Relaxed surfaces of ScMnPt2 (P4/mmm)

Miller indices refer to the conventional cell with roughly a = 4.1 Å, c = 3.8 Å. A slab's termination, or an adsorbate's site, needn't be the most stable one. Unless it was free, the lattice is the bulk crystal's, which may come from another functional.

A (111) slab (10 Mn, 20 Pt and 10 Sc atoms), relaxed in r2SCAN:
40
Lattice="5.8936 0 0 0 9.4132 0 0 0 24.0909" pbc="T T F"
Sc 2.947 1.524 7.312
Sc 0 6.231 7.312
Mn 0 1.525 7.457
Pt 1.461 3.875 7.524
Pt 4.433 3.875 7.524
Mn 2.947 6.232 7.457
Pt 1.486 8.582 7.524
Pt 4.408 8.582 7.524
Pt 1.506 1.624 9.722
Pt 4.388 1.624 9.722
Mn 0 3.998 9.727
Sc 2.947 4.006 9.712
Pt 1.441 6.331 9.722
Pt 4.453 6.331 9.722
Sc 0 8.713 9.712
Mn 2.947 8.705 9.727
Sc 0 2.033 12.045
Mn 2.947 2.033 12.045
Pt 1.473 4.387 12.045
Pt 4.42 4.387 12.045
Mn 0 6.74 12.045
Sc 2.947 6.74 12.045
Pt 1.473 9.093 12.045
Pt 4.42 9.093 12.045
Mn 0 0.069 14.364
Sc 2.947 0.06 14.379
Pt 1.506 2.443 14.369
Pt 4.388 2.443 14.369
Sc 0 4.767 14.379
Mn 2.947 4.775 14.364
Pt 1.441 7.149 14.369
Pt 4.453 7.149 14.369
Pt 1.461 0.191 16.567
Pt 4.433 0.191 16.567
Mn 0 2.542 16.634
Pt 1.486 4.898 16.567
Pt 4.408 4.898 16.567
Mn 2.947 7.248 16.634
Sc 2.947 2.542 16.779
Sc 0 7.249 16.779

A (100) slab (6 Mn, 12 Pt and 6 Sc atoms), relaxed in r2SCAN with the first 8 atoms held:
24
Lattice="3.6699 0 0 0 8.3347 0 0 0 25.3184" pbc="T T F"
Sc 0 0 11.617
Pt 1.835 2.084 11.617
Sc 0 4.167 11.617
Pt 1.835 6.251 11.617
Pt 1.835 0 13.701
Mn 0 2.084 13.701
Pt 1.835 4.167 13.701
Mn 0 6.251 13.701
Sc 0 0 7.24
Sc 0 4.167 7.24
Pt 1.835 2.084 7.592
Pt 1.835 6.251 7.592
Pt 1.835 0 9.526
Mn 0 2.084 9.503
Pt 1.835 4.167 9.526
Mn 0 6.251 9.503
Sc 0 0 15.848
Pt 1.835 2.084 15.784
Sc 0 4.167 15.848
Pt 1.835 6.251 15.784
Pt 1.835 0 17.777
Pt 1.835 4.167 17.777
Mn 0 2.084 18.039
Mn 0 6.251 18.039

A (101) slab (8 Mn, 16 Pt and 8 Sc atoms), relaxed in r2SCAN with the first 16 atoms held:
32
Lattice="6.9428 0 0 1.9399 6.6663 0 0 0 24.5397" pbc="T T F"
Pt 0.842 0.632 10.204
Sc 3.063 2.299 10.204
Pt 5.284 3.965 10.204
Sc 7.504 5.632 10.204
Mn 5.564 1.571 11.581
Pt 7.785 3.237 11.581
Mn 3.063 4.904 11.581
Pt 5.284 6.57 11.581
Sc 1.123 0.843 12.958
Pt 3.344 2.509 12.958
Sc 5.564 4.176 12.958
Pt 7.785 5.843 12.958
Mn 3.624 0.115 14.336
Pt 5.845 1.781 14.336
Mn 1.123 3.448 14.336
Pt 3.344 5.115 14.336
Sc 0.418 0.314 7.479
Sc 4.859 3.647 7.479
Pt 2.62 1.967 7.708
Pt 7.062 5.3 7.708
Pt 5.295 1.369 8.763
Mn 7.451 2.987 8.79
Pt 2.794 4.702 8.763
Mn 4.949 6.32 8.79
Pt 1.41 1.058 15.7
Pt 5.851 4.391 15.7
Sc 3.674 2.757 15.781
Sc 8.116 6.091 15.781
Pt 4.097 0.47 16.885
Pt 1.596 3.803 16.885
Mn 6.355 2.164 17.047
Mn 3.854 5.497 17.047

A (211) slab (14 Mn, 28 Pt and 14 Sc atoms), relaxed in r2SCAN with the first 24 atoms held:
56
Lattice="6.9428 0 0 1.123 11.049 0 0 0 25.7011" pbc="T T F"
Pt 2.782 0.936 10.773
Mn 3.063 3.698 10.773
Pt 3.344 6.461 10.773
Mn 3.624 9.223 10.773
Pt 5.284 2.254 11.604
Sc 5.564 5.016 11.604
Pt 5.845 7.778 11.604
Sc 6.126 10.54 11.604
Mn 0.562 0.809 12.435
Pt 0.842 3.571 12.435
Mn 1.123 6.334 12.435
Pt 1.404 9.096 12.435
Sc 3.063 2.127 13.266
Pt 3.344 4.889 13.266
Sc 3.624 7.651 13.266
Pt 3.905 10.413 13.266
Pt 5.284 0.682 14.097
Mn 5.564 3.444 14.097
Pt 5.845 6.206 14.097
Mn 6.126 8.969 14.097
Pt 0.842 1.999 14.928
Sc 1.123 4.762 14.928
Pt 1.404 7.524 14.928
Sc 1.685 10.286 14.928
Mn 7.222 4.221 7.489
Mn 7.783 9.745 7.489
Pt 0.267 1.475 7.596
Pt 0.829 7 7.596
Sc 2.412 0.023 8.176
Sc 2.973 5.547 8.176
Pt 2.688 2.852 8.31
Pt 3.25 8.376 8.31
Mn 4.936 1.283 8.996
Mn 5.497 6.807 8.996
Pt 5.166 4.032 9.11
Pt 5.728 9.556 9.11
Sc 0.546 2.466 9.93
Sc 1.108 7.991 9.93
Pt 0.839 5.201 9.951
Pt 1.4 10.725 9.951
Mn 3.117 0.456 15.741
Mn 3.678 5.98 15.741
Pt 3.391 3.266 15.76
Pt 3.952 8.79 15.76
Pt 5.912 4.364 16.6
Pt 6.473 9.889 16.6
Sc 5.573 1.609 16.828
Sc 6.134 7.133 16.828
Pt 0.974 0.126 17.339
Pt 1.536 5.65 17.339
Mn 1.188 3.003 17.432
Mn 1.749 8.527 17.432
Pt 3.264 1.573 18.109
Pt 3.826 7.097 18.109
Sc 3.876 4.314 18.274
Sc 4.437 9.838 18.274
